Relaxed structures: Fm-3m Ca(100) on Pm-3n Nb3Au(100)

9 cells of Ca(100) on 5 of Nb3Au(100), with [01-1] along [012]; the film is strained by −1.3% and −1.3% in the plane and +1.5% along its normal. The learned potential PET-MAD placed the film on the substrate, for up to three pairs of terminations. DFT then relaxed up to 6 Å on each side of the interface, with the rest of the substrate held and the rest of the film rigid, and the same atoms of each slab alone.

The interface (Au25Ca45Nb75), relaxed in r2SCAN+rVV10:
145
Lattice="5.2034 10.4067 0 -10.4067 5.2034 0 0 0 38.4" pbc="T T F"
Nb -0.01 2.581 6.505
Nb -5.213 7.784 6.505
Nb -0.01 7.784 6.505
Nb -5.213 12.987 6.505
Nb -0.01 12.987 6.505
Au -5.196 5.185 7.541
Au 0.007 5.185 7.541
Au -5.196 10.388 7.541
Au 0.007 10.388 7.541
Au -5.196 15.592 7.541
Nb -2.601 1.326 7.725
Nb -2.597 3.86 7.719
Nb -7.804 6.529 7.725
Nb -2.601 6.529 7.725
Nb 2.603 6.529 7.725
Nb -7.8 9.064 7.719
Nb -2.597 9.064 7.719
Nb 2.606 9.064 7.719
Nb -2.601 11.732 7.725
Nb -2.597 14.267 7.719
Nb 0.004 2.588 8.928
Nb -5.2 7.791 8.928
Nb 0.004 7.791 8.928
Nb -5.2 12.995 8.928
Nb 0.004 12.995 8.928
Nb -9.104 5.195 10.21
Nb -6.503 5.197 10.208
Nb -3.901 5.195 10.21
Nb -1.299 5.197 10.208
Nb 1.302 5.195 10.21
Nb -6.503 10.4 10.208
Nb -3.901 10.398 10.21
Nb -1.299 10.4 10.208
Nb 1.302 10.398 10.21
Nb 3.904 10.4 10.208
Au -2.599 2.594 10.273
Au -7.802 7.797 10.273
Au -2.599 7.797 10.273
Au 2.605 7.797 10.273
Au -2.599 13.001 10.273
Nb -5.203 2.602 11.543
Nb 0 2.602 11.543
Nb -5.203 7.805 11.543
Nb 0 7.805 11.543
Nb -5.203 13.008 11.543
Au 0 0 12.844
Nb -2.602 1.301 12.844
Nb -7.805 3.903 12.844
Nb -2.602 3.903 12.844
Au -5.203 5.203 12.844
Au 0 5.203 12.844
Nb -7.805 6.504 12.844
Nb -2.602 6.504 12.844
Nb 2.602 6.504 12.844
Nb -7.805 9.106 12.844
Nb -2.602 9.106 12.844
Nb 2.602 9.106 12.844
Au -5.203 10.407 12.844
Au 0 10.407 12.844
Nb -2.602 11.708 12.844
Nb -5.212 2.611 14.138
Nb 0.011 2.593 14.138
Nb -5.203 7.798 14.142
Nb 0.001 7.804 14.145
Nb -5.202 13.015 14.142
Au -2.6 2.601 15.352
Nb -9.09 5.204 15.427
Nb -6.515 5.201 15.43
Nb -3.874 5.205 15.397
Au -7.805 7.807 15.379
Au -2.603 7.785 15.38
Au 2.609 7.826 15.38
Nb 3.878 10.404 15.399
Au -2.599 13.005 15.377
Nb -1.272 5.205 15.525
Nb 1.317 5.22 15.472
Nb -6.494 10.41 15.502
Nb -3.907 10.403 15.499
Nb -1.312 10.39 15.475
Nb 1.277 10.403 15.523
Nb 0 2.679 16.795
Nb 0.004 7.805 16.831
Nb -5.194 7.877 16.826
Nb -5.207 12.939 16.827
Nb 0.003 12.932 16.795
Nb -2.602 1.315 17.835
Nb -2.599 3.891 17.839
Nb -7.75 6.511 17.847
Nb -2.651 14.308 17.843
Nb -2.572 6.525 17.91
Nb 2.591 6.541 17.866
Nb -7.769 9.066 17.887
Nb -2.587 9.069 17.872
Nb 2.581 9.088 17.914
Nb -2.63 11.747 17.884
Au -0.026 0.047 18.003
Au -5.17 5.161 18.004
Au 0.043 5.182 18.313
Au -0.036 10.429 18.313
Au -5.199 10.408 18.373
Ca 0.419 2.326 19.988
Ca -5.623 2.888 19.99
Ca -5.268 7.283 20.042
Ca -5.126 13.543 20.044
Ca 0.005 7.807 20.058
Ca -2.065 4.722 20.794
Ca -3.19 10.199 20.784
Ca -7.202 10.628 20.781
Ca 2.067 10.9 20.793
Ca -7.8 5.219 22.909
Ca 0.677 5.116 23.549
Ca -2.634 7.203 23.458
Ca 2.648 8.423 23.457
Ca -0.919 1.647 23.61
Ca -4.279 3.575 23.611
Ca -0.664 10.511 23.552
Ca -6.107 8.684 23.658
Ca -4.281 12.154 23.657
Ca -1.728 4.346 26.317
Ca -5.197 6.081 26.317
Ca -8.666 7.815 26.317
Ca 0.006 7.815 26.317
Ca -3.463 9.55 26.317
Ca -6.931 11.284 26.317
Ca 1.741 11.284 26.317
Ca -1.728 13.018 26.317
Ca -5.197 14.753 26.317
Ca -0.861 1.743 29.13
Ca -4.33 3.478 29.13
Ca -7.799 5.212 29.13
Ca 0.873 5.212 29.13
Ca -2.596 6.947 29.13
Ca -6.065 8.681 29.13
Ca 2.608 8.681 29.13
Ca -0.861 10.415 29.13
Ca -4.33 12.15 29.13
Ca -1.727 4.346 31.882
Ca -5.196 6.081 31.882
Ca -8.664 7.815 31.882
Ca 0.008 7.815 31.882
Ca -3.461 9.55 31.882
Ca -6.93 11.284 31.882
Ca 1.742 11.284 31.882
Ca -1.727 13.019 31.882
Ca -5.196 14.753 31.882

The strained slab of Fm-3m Ca(100) alone (Ca45), relaxed in r2SCAN+rVV10:
45
Lattice="5.2034 10.4067 0 -10.4067 5.2034 0 0 0 25.6" pbc="T T F"
Ca -1.727 4.354 7.25
Ca -5.196 6.088 7.25
Ca -8.665 7.823 7.25
Ca 0.008 7.823 7.25
Ca -3.461 9.557 7.25
Ca -6.93 11.292 7.25
Ca 1.742 11.292 7.25
Ca -1.727 13.026 7.25
Ca -5.196 14.761 7.25
Ca -0.863 1.752 9.981
Ca -4.331 3.486 9.981
Ca -7.8 5.221 9.981
Ca 0.872 5.221 9.981
Ca -2.597 6.955 9.981
Ca -6.066 8.689 9.981
Ca 2.606 8.689 9.981
Ca -0.863 10.424 9.981
Ca -4.331 12.158 9.981
Ca -1.729 4.354 12.785
Ca -5.198 6.088 12.785
Ca -8.667 7.823 12.785
Ca 0.006 7.823 12.785
Ca -3.463 9.557 12.785
Ca -6.932 11.292 12.785
Ca 1.74 11.292 12.785
Ca -1.729 13.026 12.785
Ca -5.198 14.76 12.785
Ca -0.862 1.751 15.598
Ca -4.331 3.485 15.598
Ca -7.8 5.22 15.598
Ca 0.872 5.22 15.598
Ca -2.597 6.954 15.598
Ca -6.065 8.688 15.598
Ca 2.607 8.688 15.598
Ca -0.862 10.423 15.598
Ca -4.331 12.157 15.598
Ca -1.727 4.354 18.35
Ca -5.196 6.088 18.35
Ca -8.665 7.823 18.35
Ca 0.007 7.823 18.35
Ca -3.462 9.557 18.35
Ca -6.931 11.292 18.35
Ca 1.742 11.292 18.35
Ca -1.727 13.026 18.35
Ca -5.196 14.761 18.35

The interface (Au25Ca45Nb75), relaxed in r2SCAN+rVV10:
145
Lattice="5.2034 10.4067 0 -10.4067 5.2034 0 0 0 38.4" pbc="T T F"
Au -2.601 2.583 6.83
Au -7.804 7.787 6.83
Au -2.601 7.787 6.83
Au 2.603 7.787 6.83
Au -2.601 12.99 6.83
Nb -9.168 5.186 6.947
Nb -3.965 5.186 6.947
Nb 1.238 5.186 6.947
Nb -3.965 10.39 6.947
Nb 1.238 10.39 6.947
Nb -6.447 5.188 6.953
Nb -1.243 5.188 6.953
Nb -6.447 10.392 6.953
Nb -1.243 10.392 6.953
Nb 3.96 10.392 6.953
Nb 0.001 2.594 7.969
Nb -5.202 7.797 7.969
Nb 0.001 7.797 7.969
Nb -5.202 13.001 7.969
Nb 0.001 13.001 7.969
Nb -7.809 3.907 9.376
Nb -2.605 3.907 9.376
Nb -7.806 6.502 9.383
Nb -2.602 6.502 9.383
Nb 2.601 6.502 9.383
Nb -7.809 9.11 9.376
Nb -2.605 9.11 9.376
Nb 2.598 9.11 9.376
Nb -2.602 11.705 9.383
Nb 2.601 11.705 9.383
Au -5.202 5.194 9.451
Au 0.001 5.194 9.451
Au -5.202 10.397 9.451
Au 0.001 10.397 9.451
Au -5.202 15.601 9.451
Nb -0.002 2.594 10.632
Nb -5.206 7.797 10.632
Nb -0.002 7.797 10.632
Nb -5.206 13.001 10.632
Nb -0.002 13.001 10.632
Au -2.602 2.602 11.983
Nb -9.106 5.203 11.983
Nb -6.504 5.203 11.983
Nb -3.902 5.203 11.983
Nb -1.301 5.203 11.983
Nb 1.301 5.203 11.983
Au -7.805 7.805 11.983
Au -2.602 7.805 11.983
Au 2.602 7.805 11.983
Nb -6.504 10.407 11.983
Nb -3.903 10.407 11.983
Nb -1.301 10.407 11.983
Nb 1.301 10.407 11.983
Nb 3.903 10.407 11.983
Au -2.602 13.008 11.983
Nb -5.204 2.604 13.245
Nb 0.003 2.606 13.24
Nb -5.207 7.786 13.245
Nb 0.004 7.827 13.245
Nb -5.208 13.005 13.24
Au -0.001 0.001 14.52
Au -0.006 5.222 14.501
Au -5.197 10.391 14.501
Nb -7.813 3.914 14.595
Nb -2.608 3.91 14.564
Au -5.208 5.182 14.569
Nb -7.813 6.493 14.643
Nb 2.623 6.502 14.6
Nb -7.827 9.109 14.604
Nb 2.609 9.117 14.645
Au 0.004 10.431 14.569
Nb -2.596 11.701 14.562
Nb 2.607 11.696 14.592
Nb -2.616 6.497 14.677
Nb -2.589 9.115 14.679
Nb -5.205 2.603 15.872
Nb -0.031 2.596 15.901
Nb -5.209 7.758 15.896
Nb 0.004 7.854 15.896
Nb -5.174 13.017 15.903
Nb -1.404 5.251 16.973
Nb 1.287 5.365 16.996
Nb -6.496 10.251 16.994
Nb -3.801 10.36 16.974
Nb -9.16 5.05 17.084
Nb 3.954 10.569 17.082
Au -2.64 2.642 17.193
Nb -6.533 5.226 17.188
Nb -4.047 5.21 17.248
Nb -1.158 10.41 17.245
Nb 1.327 10.387 17.189
Au -2.569 12.971 17.194
Au -7.951 7.811 17.323
Au 2.746 7.8 17.321
Au -2.6 7.808 17.47
Nb -5.378 7.81 18.34
Nb 0.175 7.818 18.343
Nb -5.205 2.609 18.355
Nb -0.061 3.447 18.362
Nb -5.146 12.158 18.365
Ca 2.599 5.206 20.014
Ca -8.888 6.52 20.026
Ca 3.674 9.098 20.018
Ca -2.496 2.57 20.172
Ca -1.63 6.176 20.151
Ca -3.576 9.445 20.158
Ca -2.714 13.06 20.171
Ca -5.348 5.287 20.39
Ca 0.137 10.344 20.391
Ca 0.076 3.959 22.89
Ca -5.286 11.669 22.888
Ca 1.362 7.655 22.964
Ca -6.574 7.972 22.97
Ca -5.205 2.613 23.095
Ca -8.586 4.588 23.29
Ca 3.378 11.038 23.286
Ca -3.306 6.027 23.392
Ca -1.9 9.608 23.395
Ca 0.865 1.746 25.985
Ca -2.604 3.48 25.985
Ca -6.073 5.214 25.985
Ca 2.6 5.214 25.985
Ca -0.869 6.949 25.985
Ca -4.338 8.683 25.985
Ca 4.334 8.683 25.985
Ca 0.865 10.418 25.985
Ca -2.604 12.152 25.985
Ca -1.737 0.877 28.798
Ca -5.206 2.611 28.798
Ca -8.675 4.346 28.798
Ca -0.003 4.346 28.798
Ca -3.471 6.08 28.798
Ca -6.94 7.815 28.798
Ca 1.732 7.815 28.798
Ca -1.737 9.549 28.798
Ca -5.206 11.284 28.798
Ca 0.867 1.746 31.549
Ca -2.602 3.48 31.549
Ca -6.071 5.215 31.549
Ca 2.601 5.215 31.549
Ca -0.868 6.949 31.549
Ca -4.337 8.684 31.549
Ca 4.336 8.684 31.549
Ca 0.867 10.418 31.549
Ca -2.602 12.152 31.549
